Relaxed structures from a DFT study of an O vacancy in a stack of monoclinic HfO2(001) between TaC(001) electrodes

They can include metastable forms and reference structures, such as a clean host or a free molecule. Learned potentials proposed many of the starting structures, and made any amorphous part.

A periodic cell (C65Hf60O119Ta65), relaxed in r2SCAN:
309
Lattice="11.465 0 0 0.1213 11.555 0 0.0955 0.932 28.1631" pbc="T T T"
Ta 11.366 0.48 0.032
C 10.887 2.719 0.003
Ta 3.383 5.724 0.041
Ta 5.175 8.568 0.033
Ta 9.777 9.384 0.015
C 9.165 0.061 0.059
Ta 4.249 1.329 0.059
Ta 8.784 2.336 0.082
Ta 1.614 3.15 0.075
Ta 6.09 3.943 0.078
Ta 7.955 6.654 0.056
Ta 0.868 7.58 0.061
C 4.865 10.704 0.077
Ta 7.121 11.214 0.083
Ta 10.514 4.983 0.198
Ta 5.633 6.245 2.134
C 11.357 0.489 2.225
Ta 2.084 0.922 2.213
C 4.302 1.361 2.209
Ta 6.541 1.823 2.186
C 8.728 2.268 2.249
Ta 10.907 2.662 2.239
C 1.666 3.143 2.23
Ta 3.889 3.586 2.23
C 6.079 4.034 2.238
C 10.509 4.939 2.245
C 3.466 5.811 2.211
C 7.874 6.715 2.208
Ta 10.103 7.209 2.249
C 0.847 7.596 2.224
Ta 3.048 8.035 2.213
C 5.269 8.487 2.201
Ta 7.5 8.924 2.16
C 9.69 9.383 2.211
Ta 0.425 9.845 2.228
C 2.64 10.257 2.2
C 7.066 11.149 2.232
Ta 9.297 11.57 2.247
Ta 8.246 4.511 2.265
Ta 1.31 5.37 2.256
Ta 4.837 10.697 2.251
C 2.099 0.929 4.438
Ta 4.319 1.367 4.431
C 6.513 1.819 4.441
Ta 1.646 3.153 4.442
C 3.878 3.59 4.44
Ta 6.096 4.051 4.435
C 8.303 4.491 4.445
Ta 3.481 5.824 4.427
C 5.672 6.261 4.429
Ta 7.865 6.718 4.439
C 3.053 8.032 4.416
Ta 5.273 8.481 4.445
C 7.478 8.93 4.438
C 0.434 9.824 4.431
C 4.846 10.704 4.437
Ta 7.055 11.143 4.443
Ta 11.368 0.509 4.454
Ta 8.716 2.271 4.456
C 10.932 2.711 4.488
Ta 10.514 4.928 4.454
C 1.253 5.369 4.46
C 10.095 7.157 4.467
Ta 0.846 7.583 4.468
Ta 9.685 9.371 4.456
Ta 2.634 10.248 4.457
C 9.271 11.607 4.451
C 4.303 1.373 6.647
Ta 3.852 3.612 6.65
C 6.082 4.042 6.646
Ta 8.303 4.498 6.628
C 7.881 6.708 6.649
Ta 3.069 7.987 6.615
Ta 0.383 9.825 6.629
Ta 4.896 10.698 6.624
C 7.067 11.162 6.639
C 11.365 0.49 6.688
Ta 2.118 0.983 6.662
Ta 6.493 1.828 6.695
C 8.723 2.272 6.662
C 1.673 3.154 6.694
C 10.51 4.94 6.694
Ta 1.268 5.341 6.676
C 3.464 5.811 6.674
Ta 5.68 6.261 6.718
Ta 10.056 7.172 6.705
C 0.832 7.59 6.665
C 5.273 8.484 6.657
Ta 7.503 8.943 6.729
C 9.682 9.386 6.654
C 2.641 10.254 6.656
Ta 9.264 11.592 6.658
Ta 10.939 2.711 6.78
Ta 2.63 10.172 8.709
Ta 11.429 0.486 8.839
Ta 4.25 1.285 8.819
Ta 8.724 2.291 8.811
Ta 6.041 3.984 8.805
C 8.288 4.488 8.827
Ta 7.88 6.572 8.819
Ta 0.858 7.596 8.813
C 3.043 8.014 8.838
Ta 5.228 8.557 8.801
Ta 9.755 9.492 8.814
Ta 7.074 11.256 8.794
C 2.149 0.931 8.916
C 6.484 1.84 8.924
Ta 1.694 3.191 8.898
C 3.858 3.59 8.852
Ta 10.526 4.931 8.854
Ta 3.426 5.848 8.875
C 0.459 9.823 8.853
C 4.834 10.686 8.898
C 9.3 11.63 8.899
C 1.25 5.376 8.965
C 5.67 6.237 8.972
C 10.024 7.141 9.001
C 7.506 9.008 8.963
C 10.903 2.71 9.165
O 4.398 1.449 10.937
O 7.82 6.521 10.92
O 0.293 7.703 10.902
O 5.695 8.4 10.95
O 8.4 2.434 10.965
O 3.714 5.681 11.047
O 9.684 9.642 11.008
O 7.08 11.374 11.048
O 0.934 11.666 10.989
Hf 6.405 1.873 11.122
O 1.733 2.96 11.123
O 6.044 3.999 11.122
Hf 5.792 6.025 11.136
Hf 7.549 9.445 11.155
O 10.309 5.052 11.3
O 2.962 8.757 11.285
Hf 10.183 3.011 11.409
Hf 9.801 7.007 11.368
Hf 2.543 1.059 11.635
Hf 10.956 10.849 12.012
Hf 2.691 4.384 12.225
Hf 1.565 7.943 12.315
O 10.283 1.183 12.408
Hf 4.517 9.117 12.421
O 8.438 8.25 12.582
O 3.617 10.935 12.629
O 1.696 6.018 12.784
O 3.256 2.506 13.191
O 5.429 7.226 13.213
O 0.791 9.642 13.182
O 6.4 9.817 13.313
O 1.494 0.655 13.509
O 6.017 1.561 13.536
O 9.218 3.161 13.474
O 11.018 7.315 13.486
O 4.191 4.841 13.647
O 1.062 3.884 13.788
O 8.115 6.081 13.924
O 3.226 8.482 13.909
O 10.149 10.784 13.935
Hf 7.31 7.881 14.194
Hf 9.536 1.266 14.343
Hf 4.921 3.099 14.414
Hf 2.473 10.568 14.373
Hf 0.423 5.732 14.473
Hf 6.263 11.358 14.697
Hf 1.692 2.251 14.766
Hf 4.137 6.653 14.819
Hf 10.835 9.042 14.82
Hf 8.497 4.44 14.861
O 11.18 1.806 15.222
O 6.546 3.996 15.214
O 4.305 11.078 15.174
O 2.084 6.35 15.312
O 8.889 8.623 15.254
O 8.154 11.77 15.488
O 10.457 4.774 15.69
O 3.571 2.482 15.792
O 5.976 7.03 15.797
O 1.289 9.42 15.766
O 6.604 9.617 16.036
O 8.897 2.574 16.07
O 11.274 7.223 16.126
O 2.083 11.884 16.064
O 4.332 5.004 16.237
O 5.79 1.055 16.433
O 3.674 7.878 16.548
O 1.302 3.315 16.591
O 10.485 10.144 16.601
O 8.211 5.461 16.725
Hf 3.832 0.575 17.019
Hf 10.758 2.917 17.019
Hf 1.69 7.54 17.044
Hf 8.479 9.785 16.968
Hf 6.196 5.214 17.101
Hf 7.536 1.605 17.333
Hf 9.934 6.242 17.449
Hf 5.386 8.53 17.399
Hf 0.777 10.828 17.413
Hf 3.033 3.949 17.478
O 11.208 1.086 17.774
O 8.961 8.008 17.829
O 4.459 10.346 17.808
O 6.669 3.395 17.868
O 2.151 5.772 17.913
O 8.559 11.491 18.247
O 3.887 2.214 18.385
O 10.832 4.553 18.376
O 6.264 6.841 18.444
O 1.708 9.158 18.402
O 2.472 11.701 18.63
O 9.277 2.494 18.653
O 7.049 9.412 18.665
O 4.756 4.757 18.827
O 0.148 7.112 18.754
O 6.482 1.257 19.18
O 4.3 8.206 19.224
O 1.96 3.624 19.268
O 11.236 10.538 19.259
O 8.912 5.938 19.35
Hf 10.121 0.766 19.584
Hf 3.363 10.012 19.628
Hf 5.642 3.067 19.701
Hf 1.075 5.443 19.694
Hf 7.936 7.732 19.686
Hf 2.382 1.769 19.998
Hf 9.361 4.101 20.04
Hf 7.089 11.036 20.029
Hf 4.818 6.454 20.129
Hf 0.184 8.739 20.113
O 0.375 1.487 20.387
O 9.646 8.53 20.401
O 5.092 10.736 20.435
O 2.823 6.071 20.535
O 7.381 3.679 20.552
O 8.957 11.297 20.898
O 4.274 2.088 20.982
O 11.235 4.382 20.996
O 6.706 6.677 21.091
O 2.087 9.027 21.058
O 9.584 2.201 21.25
O 2.788 11.488 21.206
O 7.348 9.19 21.286
O 0.571 6.831 21.392
O 5.176 4.487 21.526
O 2 2.797 21.838
O 4.414 7.613 21.833
O 6.713 12.208 21.898
O 9.036 4.935 21.993
O 11.259 9.742 21.987
Hf 4.695 11.822 22.207
Hf 11.455 2.481 22.265
Hf 2.468 7.186 22.325
Hf 9.205 9.494 22.28
Hf 7.079 4.756 22.388
Hf 8.303 1.436 22.638
Hf 3.664 3.468 22.589
Hf 10.807 5.717 22.729
Hf 1.548 10.534 22.68
O 9.651 7.469 22.803
Hf 6.149 8.16 22.776
O 3.139 5.441 23.136
O 0.617 12.298 23.109
O 5.302 10.096 23.181
O 7.221 3.041 23.506
O 9.164 11.294 23.465
O 0.238 4.034 23.583
O 6.944 6.348 23.72
O 2.435 8.851 23.729
O 3.274 11.455 23.697
O 9.937 2.156 23.861
O 7.852 9.003 23.889
O 1.046 6.664 24.061
O 4.969 7.924 24.423
O 2.891 3.35 24.51
O 9.838 5.396 24.629
O 0.592 10.344 24.598
Hf 8.811 7.126 24.653
Hf 4.075 9.781 24.809
Hf 10.7 11.81 24.821
Hf 2.293 5.239 25.021
Hf 3.222 1.46 25.133
Hf 0.704 8.44 25.165
O 10.318 8.171 25.284
Hf 10.638 3.55 25.441
Hf 6.77 2.715 25.9
Hf 5.684 6.688 25.887
Hf 7.622 10.156 25.881
O 7.262 12.161 25.924
O 11.385 1.653 25.991
O 6.193 4.762 25.991
O 3.603 6.36 25.998
O 4.777 2.088 26.053
O 8.763 3.16 26.117
O 0.978 4.31 26.123
O 7.563 7.746 26.106
O 5.59 9.793 26.082
O 9.631 10.633 26.059
O 3.098 11.159 26.075
C 2.207 1.866 28.022
C 6.634 2.732 28.113
C 5.727 7.136 28.065
C 3.166 8.96 28.07
C 7.594 9.906 28.078
C 0.545 10.759 28.09
Ta 2.712 11.194 28.137
C 3.938 4.482 28.154
C 8.414 5.438 28.153
C 1.319 6.3 28.157
C 10.188 8.087 28.153

A periodic cell (C65Hf60O119Ta65), relaxed in r2SCAN:
309
Lattice="11.465 0 0 0.1213 11.555 0 0.0955 0.932 28.1631" pbc="T T T"
C 9.18 0.061 0.045
Ta 11.319 0.478 0.04
C 3.85 3.562 0.026
Ta 3.379 5.77 0.04
Ta 7.957 6.651 0.047
Ta 5.183 8.573 0.03
Ta 9.77 9.381 0.018
Ta 2.612 10.203 0.011
Ta 4.357 1.317 0.083
Ta 8.734 2.316 0.068
Ta 1.658 3.195 0.079
Ta 6.079 3.969 0.079
Ta 10.511 4.97 0.147
Ta 0.859 7.575 0.053
C 4.868 10.705 0.091
Ta 7.125 11.206 0.093
Ta 5.645 6.257 2.128
C 11.361 0.487 2.218
Ta 2.104 0.924 2.161
C 4.314 1.361 2.248
Ta 6.534 1.82 2.18
C 8.729 2.268 2.237
Ta 10.915 2.681 2.17
C 1.673 3.144 2.232
Ta 3.889 3.583 2.239
C 6.083 4.039 2.239
C 10.512 4.934 2.213
Ta 1.297 5.359 2.225
C 3.468 5.812 2.199
C 7.875 6.714 2.203
Ta 10.095 7.201 2.237
C 0.845 7.593 2.215
Ta 3.049 8.045 2.202
C 5.269 8.488 2.2
Ta 7.501 8.925 2.159
C 9.69 9.382 2.208
Ta 0.418 9.836 2.223
C 2.64 10.257 2.21
C 7.071 11.149 2.241
Ta 9.294 11.575 2.247
Ta 8.263 4.51 2.252
Ta 4.848 10.697 2.261
Ta 11.372 0.522 4.445
C 2.099 0.932 4.432
Ta 4.312 1.367 4.448
C 6.517 1.822 4.444
Ta 8.733 2.276 4.442
Ta 1.643 3.146 4.435
C 3.879 3.592 4.441
Ta 6.101 4.049 4.433
C 8.307 4.492 4.434
Ta 10.517 4.918 4.437
C 1.254 5.369 4.442
Ta 3.481 5.826 4.419
C 5.672 6.262 4.423
Ta 7.866 6.719 4.437
C 3.053 8.032 4.41
Ta 5.269 8.477 4.445
C 7.479 8.928 4.436
Ta 9.689 9.375 4.449
C 0.434 9.827 4.427
C 4.848 10.703 4.442
Ta 7.059 11.148 4.442
C 9.275 11.609 4.445
C 10.934 2.713 4.463
C 10.096 7.156 4.457
Ta 0.85 7.577 4.456
Ta 2.627 10.257 4.454
Ta 3.856 3.609 6.644
C 6.085 4.041 6.641
Ta 8.304 4.499 6.62
C 7.883 6.708 6.641
Ta 3.063 7.992 6.614
C 9.684 9.387 6.65
Ta 0.386 9.826 6.623
Ta 4.892 10.705 6.623
C 7.07 11.164 6.638
C 11.365 0.495 6.678
Ta 2.117 0.982 6.677
C 4.303 1.374 6.652
Ta 6.498 1.828 6.698
C 8.725 2.274 6.651
C 1.671 3.155 6.69
C 10.511 4.94 6.678
Ta 1.271 5.339 6.668
C 3.463 5.812 6.665
Ta 5.676 6.259 6.714
Ta 10.063 7.172 6.696
C 0.833 7.591 6.656
C 5.271 8.486 6.656
Ta 7.503 8.947 6.726
C 2.641 10.256 6.653
Ta 9.271 11.596 6.651
Ta 10.934 2.712 6.785
Ta 2.632 10.176 8.709
Ta 11.434 0.487 8.832
Ta 4.254 1.292 8.819
Ta 8.722 2.297 8.807
Ta 6.043 3.991 8.799
C 8.291 4.489 8.82
Ta 10.526 4.929 8.843
Ta 7.88 6.576 8.809
Ta 0.858 7.598 8.806
C 3.043 8.015 8.838
Ta 5.225 8.558 8.798
Ta 9.755 9.497 8.809
Ta 7.074 11.254 8.791
C 2.148 0.931 8.925
C 6.486 1.843 8.922
Ta 1.698 3.191 8.891
C 3.858 3.593 8.853
Ta 3.426 5.846 8.866
C 0.459 9.824 8.85
C 4.835 10.687 8.901
C 9.299 11.631 8.892
C 1.25 5.38 8.951
C 5.669 6.24 8.964
C 10.024 7.144 8.996
C 7.508 9.008 8.961
C 10.908 2.712 9.159
O 4.398 1.455 10.946
O 7.821 6.516 10.915
O 0.298 7.697 10.902
O 8.407 2.437 10.966
O 5.697 8.398 10.956
O 9.686 9.645 11.008
O 7.079 11.376 11.048
O 0.933 11.667 10.996
Hf 6.41 1.88 11.108
O 1.729 2.969 11.136
O 6.047 4.002 11.115
O 3.714 5.678 11.051
Hf 5.793 6.027 11.12
Hf 7.551 9.448 11.147
O 10.311 5.052 11.292
Hf 9.801 7.005 11.344
O 2.965 8.756 11.29
Hf 10.194 3.012 11.391
Hf 2.541 1.069 11.632
Hf 10.951 10.858 12.013
Hf 2.696 4.392 12.235
Hf 1.562 7.948 12.316
O 10.282 1.193 12.417
Hf 4.518 9.12 12.425
O 8.436 8.247 12.58
O 3.615 10.94 12.635
O 1.701 6.026 12.8
O 3.258 2.514 13.209
O 5.429 7.237 13.23
O 0.788 9.651 13.181
O 6.398 9.826 13.325
O 1.492 0.668 13.511
O 9.209 3.164 13.491
O 11.026 7.325 13.501
O 6.016 1.568 13.561
O 4.194 4.848 13.665
O 1.061 3.893 13.806
O 8.114 6.081 13.943
O 3.223 8.49 13.915
O 10.144 10.79 13.941
Hf 7.311 7.881 14.186
Hf 9.535 1.275 14.349
Hf 4.92 3.102 14.428
Hf 2.47 10.577 14.367
Hf 0.422 5.74 14.484
Hf 6.26 11.364 14.704
Hf 1.689 2.258 14.775
Hf 4.137 6.662 14.826
Hf 10.832 9.048 14.817
Hf 8.496 4.441 14.877
O 11.176 1.821 15.233
O 6.543 4.003 15.242
O 4.3 11.094 15.184
O 2.083 6.356 15.327
O 8.885 8.627 15.262
O 8.15 11.777 15.504
O 10.457 4.778 15.711
O 3.571 2.492 15.819
O 5.975 7.034 15.816
O 1.28 9.429 15.767
O 8.892 2.579 16.091
O 11.27 7.227 16.142
O 6.598 9.625 16.05
O 2.075 11.894 16.057
O 4.327 5.018 16.259
O 5.787 1.066 16.45
O 3.67 7.895 16.549
O 1.304 3.316 16.618
O 10.476 10.153 16.605
O 8.212 5.461 16.753
Hf 3.824 0.591 17.019
Hf 10.755 2.932 17.032
Hf 1.688 7.546 17.046
Hf 8.477 9.783 16.968
Hf 6.195 5.219 17.115
Hf 7.531 1.607 17.343
Hf 5.387 8.528 17.4
Hf 0.764 10.845 17.401
Hf 3.034 3.964 17.5
Hf 9.935 6.248 17.468
O 11.19 1.093 17.777
O 8.964 8.013 17.845
O 4.459 10.358 17.808
O 6.664 3.394 17.894
O 2.147 5.784 17.929
O 8.548 11.493 18.263
O 3.893 2.219 18.439
O 10.836 4.561 18.406
O 1.702 9.176 18.397
O 6.267 6.849 18.464
O 2.456 11.726 18.601
O 9.273 2.508 18.679
O 7.052 9.41 18.671
O 4.759 4.763 18.844
O 0.151 7.128 18.774
O 6.468 1.25 19.204
O 4.277 8.202 19.212
O 1.974 3.651 19.295
O 11.24 10.555 19.264
O 8.92 5.947 19.384
Hf 10.127 0.783 19.598
Hf 3.33 10.008 19.575
Hf 5.649 3.069 19.715
Hf 1.073 5.468 19.714
Hf 7.935 7.737 19.707
Hf 2.364 1.779 20.01
Hf 7.141 11.024 20.014
Hf 9.363 4.111 20.069
Hf 4.824 6.471 20.143
Hf 0.171 8.764 20.129
O 0.366 1.525 20.389
O 9.649 8.537 20.423
O 5.108 10.651 20.429
O 7.377 3.704 20.568
O 2.826 6.08 20.558
O 8.973 11.297 20.896
O 11.235 4.409 21.04
O 4.288 2.104 21.111
O 6.715 6.693 21.115
O 2.093 9.042 21.056
O 2.79 11.486 21.123
O 9.575 2.216 21.279
O 7.361 9.207 21.3
O 0.573 6.857 21.421
O 5.179 4.557 21.508
O 1.959 2.837 21.818
O 4.417 7.639 21.846
O 6.713 12.225 21.895
O 11.279 9.752 22
O 9.045 4.915 22.056
Hf 4.736 11.714 22.083
Hf 11.434 2.527 22.305
Hf 2.451 7.306 22.325
Hf 9.218 9.496 22.302
Hf 7.08 4.789 22.408
Hf 3.577 3.672 22.492
Hf 8.294 1.474 22.674
Hf 1.576 10.616 22.693
Hf 10.824 5.73 22.778
O 9.648 7.451 22.825
Hf 6.143 8.191 22.825
O 3.088 5.514 23.09
O 0.571 12.316 23.071
O 5.359 10.128 23.187
O 7.128 3.039 23.483
O 9.154 11.314 23.459
O 3.344 11.585 23.584
O 0.309 4.056 23.665
O 2.465 8.943 23.746
O 6.93 6.366 23.759
O 9.929 2.185 23.899
O 7.871 9.007 23.899
O 1.081 6.693 24.103
O 3.204 3.315 24.357
O 4.957 8.025 24.463
O 0.593 10.378 24.589
O 9.904 5.412 24.696
Hf 8.832 7.133 24.698
Hf 4.061 9.991 24.813
Hf 10.688 11.812 24.818
Hf 2.32 5.2 24.98
Hf 0.727 8.474 25.18
O 10.335 8.218 25.255
Hf 10.64 3.548 25.587
O 0.095 1.61 25.931
Hf 2.625 1.825 25.913
O 3.609 6.304 25.949
Hf 5.669 6.709 25.872
Hf 7.606 10.168 25.891
O 7.226 12.182 25.925
Hf 6.651 2.701 25.952
O 6.178 4.778 26.003
O 9.617 10.655 26.05
O 4.609 2.147 26.084
O 8.742 3.138 26.088
O 1.414 3.838 26.086
O 7.551 7.783 26.103
O 5.562 9.909 26.077
O 2.962 11.34 26.05
C 10.982 3.656 28.023
C 3.16 8.961 28.033
C 2.232 1.857 28.067
C 6.631 2.74 28.118
C 8.406 5.45 28.138
C 1.319 6.283 28.06
C 5.722 7.143 28.05
C 10.18 8.087 28.141
C 7.584 9.906 28.075
C 0.538 10.759 28.101

A periodic cell (C65Hf60O119Ta65, net moment 1 μB), relaxed in r2SCAN:
309
Lattice="11.465 0 0 0.1213 11.555 0 0.0955 0.932 28.1631" pbc="T T T"
C 9.176 0.063 0.042
Ta 11.317 0.477 0.041
C 3.84 3.567 0.019
Ta 3.374 5.775 0.031
Ta 7.944 6.654 0.046
Ta 5.18 8.577 0.027
Ta 9.765 9.378 0.011
Ta 2.608 10.202 0.016
Ta 4.345 1.319 0.076
Ta 8.736 2.327 0.053
Ta 1.635 3.206 0.073
Ta 6.067 3.962 0.074
Ta 0.851 7.579 0.065
C 4.863 10.706 0.092
Ta 7.121 11.21 0.087
Ta 10.501 4.976 0.168
Ta 5.637 6.256 2.13
C 11.355 0.492 2.217
Ta 2.102 0.93 2.161
C 4.305 1.364 2.244
Ta 6.52 1.824 2.177
C 8.722 2.272 2.233
Ta 10.909 2.677 2.196
C 1.663 3.147 2.232
Ta 3.878 3.586 2.235
C 6.074 4.041 2.236
C 10.502 4.938 2.226
Ta 1.293 5.363 2.237
C 3.46 5.815 2.198
C 7.866 6.716 2.204
Ta 10.083 7.204 2.243
C 0.839 7.596 2.218
Ta 3.046 8.048 2.206
C 5.264 8.49 2.2
Ta 7.494 8.925 2.16
C 9.682 9.384 2.206
Ta 0.408 9.845 2.226
C 2.634 10.26 2.214
C 7.064 11.152 2.236
Ta 9.285 11.576 2.245
Ta 8.249 4.513 2.256
Ta 4.844 10.699 2.262
Ta 11.365 0.52 4.444
C 2.092 0.934 4.431
Ta 4.308 1.368 4.445
C 6.511 1.825 4.442
Ta 8.719 2.279 4.446
Ta 1.639 3.15 4.438
C 3.872 3.595 4.44
Ta 6.093 4.049 4.433
C 8.298 4.494 4.437
Ta 10.508 4.926 4.44
C 1.247 5.372 4.449
Ta 3.475 5.83 4.423
C 5.665 6.265 4.424
Ta 7.859 6.719 4.436
C 3.048 8.034 4.413
Ta 5.264 8.482 4.446
C 7.473 8.931 4.436
C 0.428 9.829 4.428
C 4.842 10.706 4.442
Ta 7.054 11.154 4.441
C 9.269 11.612 4.444
C 10.927 2.716 4.469
C 10.089 7.16 4.461
Ta 0.843 7.582 4.458
Ta 9.682 9.376 4.451
Ta 2.622 10.258 4.453
Ta 3.851 3.614 6.645
C 6.078 4.045 6.644
Ta 8.297 4.501 6.622
C 7.876 6.711 6.646
Ta 3.06 7.994 6.615
Ta 0.38 9.832 6.624
Ta 4.886 10.705 6.623
C 7.064 11.167 6.638
C 11.36 0.497 6.679
Ta 2.111 0.985 6.676
C 4.297 1.377 6.651
Ta 6.491 1.83 6.699
C 8.719 2.277 6.653
C 1.666 3.158 6.692
C 10.506 4.943 6.683
Ta 1.267 5.341 6.669
C 3.458 5.815 6.667
Ta 5.669 6.263 6.714
Ta 10.057 7.176 6.697
C 0.827 7.594 6.659
C 5.266 8.488 6.656
Ta 7.496 8.95 6.724
C 9.678 9.391 6.651
C 2.636 10.259 6.654
Ta 9.266 11.599 6.65
Ta 10.929 2.714 6.776
Ta 2.629 10.178 8.711
Ta 11.43 0.491 8.834
Ta 4.25 1.296 8.819
Ta 8.718 2.296 8.807
Ta 6.037 3.99 8.803
C 8.286 4.492 8.822
Ta 10.524 4.933 8.847
Ta 7.88 6.577 8.816
Ta 0.849 7.602 8.809
C 3.038 8.018 8.837
Ta 5.225 8.562 8.8
Ta 9.747 9.5 8.81
C 0.454 9.827 8.849
Ta 7.064 11.26 8.793
C 2.144 0.934 8.922
C 6.481 1.846 8.924
Ta 1.694 3.192 8.895
C 3.854 3.595 8.854
Ta 3.42 5.852 8.87
C 4.83 10.69 8.9
C 9.294 11.635 8.89
C 1.245 5.383 8.954
C 5.667 6.242 8.967
C 10.021 7.146 8.997
C 7.503 9.013 8.96
C 10.901 2.715 9.157
O 4.396 1.456 10.939
O 7.818 6.526 10.915
O 0.288 7.707 10.902
O 5.693 8.403 10.949
O 8.398 2.441 10.963
O 3.711 5.687 11.043
O 9.681 9.657 11.004
O 7.076 11.378 11.046
O 0.926 11.673 10.99
Hf 6.402 1.877 11.123
O 1.726 2.97 11.124
O 6.042 4.006 11.119
Hf 5.786 6.031 11.135
Hf 7.548 9.45 11.153
O 10.306 5.056 11.295
O 2.962 8.764 11.283
Hf 10.18 3.016 11.407
Hf 9.8 7.009 11.367
Hf 2.539 1.069 11.632
Hf 10.953 10.856 12.017
Hf 2.69 4.392 12.228
Hf 1.564 7.95 12.313
O 10.276 1.19 12.409
Hf 4.517 9.126 12.421
O 8.442 8.255 12.579
O 3.615 10.943 12.625
O 1.698 6.028 12.788
O 3.258 2.515 13.188
O 5.434 7.234 13.214
O 0.792 9.649 13.182
O 6.403 9.823 13.312
O 1.493 0.666 13.504
O 6.022 1.57 13.529
O 9.225 3.173 13.477
O 11.022 7.323 13.492
O 4.195 4.851 13.645
O 1.068 3.896 13.794
O 8.125 6.089 13.928
O 3.227 8.49 13.908
O 10.155 10.794 13.944
Hf 7.316 7.887 14.194
Hf 9.541 1.278 14.347
Hf 4.927 3.109 14.409
Hf 2.473 10.578 14.369
Hf 0.428 5.742 14.481
Hf 6.27 11.365 14.697
Hf 1.695 2.26 14.767
Hf 4.143 6.663 14.822
Hf 10.839 9.049 14.825
Hf 8.505 4.449 14.869
O 11.184 1.819 15.225
O 6.553 4.007 15.214
O 4.309 11.086 15.168
O 2.091 6.36 15.317
O 8.893 8.63 15.258
O 8.158 11.785 15.487
O 10.466 4.782 15.701
O 3.576 2.495 15.785
O 5.984 7.04 15.8
O 1.294 9.43 15.767
O 6.61 9.63 16.041
O 8.903 2.585 16.078
O 11.28 7.231 16.136
O 2.085 11.895 16.052
O 4.339 5.017 16.236
O 5.795 1.069 16.425
O 3.683 7.891 16.55
O 1.309 3.319 16.601
O 10.489 10.146 16.608
O 8.22 5.471 16.734
Hf 3.835 0.589 17.009
Hf 10.763 2.927 17.029
Hf 1.697 7.551 17.049
Hf 8.486 9.787 16.976
Hf 6.203 5.226 17.103
Hf 7.54 1.61 17.332
Hf 5.395 8.54 17.405
Hf 0.781 10.839 17.412
Hf 3.039 3.967 17.478
Hf 9.943 6.248 17.465
O 11.203 1.089 17.77
O 8.97 8.014 17.839
O 4.473 10.363 17.809
O 6.677 3.403 17.866
O 2.156 5.788 17.918
O 8.563 11.499 18.247
O 3.888 2.228 18.371
O 10.844 4.559 18.393
O 1.72 9.17 18.405
O 6.277 6.851 18.452
O 2.473 11.715 18.601
O 9.283 2.505 18.668
O 7.06 9.418 18.672
O 4.767 4.772 18.821
O 0.157 7.124 18.768
O 6.484 1.261 19.176
O 4.311 8.218 19.226
O 1.982 3.654 19.281
O 11.255 10.551 19.268
O 8.925 5.943 19.369
Hf 10.128 0.775 19.593
Hf 3.363 10.022 19.61
Hf 5.656 3.08 19.693
Hf 1.087 5.464 19.707
Hf 7.944 7.739 19.701
Hf 2.375 1.78 19.978
Hf 7.115 11.044 20.031
Hf 9.373 4.107 20.06
Hf 4.835 6.466 20.136
Hf 0.192 8.755 20.134
O 0.366 1.533 20.37
O 9.659 8.527 20.416
O 5.106 10.719 20.444
O 2.836 6.106 20.537
O 7.391 3.697 20.557
O 8.981 11.281 20.887
O 4.271 2.097 20.954
O 11.249 4.398 21.025
O 6.724 6.684 21.106
O 2.11 9.036 21.069
O 2.784 11.5 21.144
O 9.584 2.21 21.28
O 7.361 9.201 21.299
O 0.586 6.842 21.417
O 5.186 4.516 21.496
O 2.003 2.769 21.84
O 4.436 7.631 21.847
O 6.734 12.233 21.882
O 9.049 4.927 22.035
O 11.278 9.726 22
Hf 4.706 11.811 22.161
Hf 11.468 2.497 22.283
Hf 2.488 7.227 22.333
Hf 9.225 9.501 22.286
Hf 7.081 4.786 22.39
Hf 3.674 3.495 22.545
Hf 8.296 1.475 22.67
Hf 1.592 10.577 22.683
Hf 10.831 5.722 22.754
O 9.654 7.452 22.824
Hf 6.15 8.204 22.814
O 3.159 5.447 23.101
O 0.547 12.273 23.056
O 5.362 10.158 23.204
O 7.188 3.057 23.501
O 9.162 11.314 23.462
O 0.286 4.042 23.631
O 3.285 11.523 23.616
O 6.931 6.368 23.75
O 2.468 8.895 23.755
O 9.95 2.176 23.915
O 7.881 9.011 23.904
O 1.086 6.659 24.08
O 3.053 3.296 24.434
O 4.967 8.021 24.456
O 0.592 10.341 24.593
O 9.897 5.398 24.69
Hf 8.832 7.126 24.681
Hf 4.06 9.955 24.803
Hf 10.705 11.795 24.811
Hf 2.328 5.177 24.966
Hf 0.741 8.441 25.172
O 10.352 8.173 25.275
Hf 10.635 3.54 25.505
O 0.132 1.604 25.918
Hf 2.612 1.776 25.895
Hf 6.641 2.697 25.925
Hf 5.665 6.704 25.859
Hf 7.601 10.164 25.872
O 7.218 12.175 25.926
O 6.166 4.771 25.998
O 3.602 6.317 25.961
O 4.599 2.141 26.093
O 8.735 3.139 26.097
O 1.25 3.972 26.106
O 7.555 7.774 26.102
O 5.56 9.887 26.09
O 9.613 10.642 26.05
O 2.975 11.316 26.072
C 5.716 7.142 28.049
C 3.154 8.963 28.041
C 2.223 1.866 28.053
C 6.626 2.739 28.107
C 10.97 3.654 28.074
C 8.402 5.449 28.141
C 1.307 6.292 28.092
C 10.174 8.091 28.148
C 7.58 9.908 28.073
C 0.532 10.758 28.102
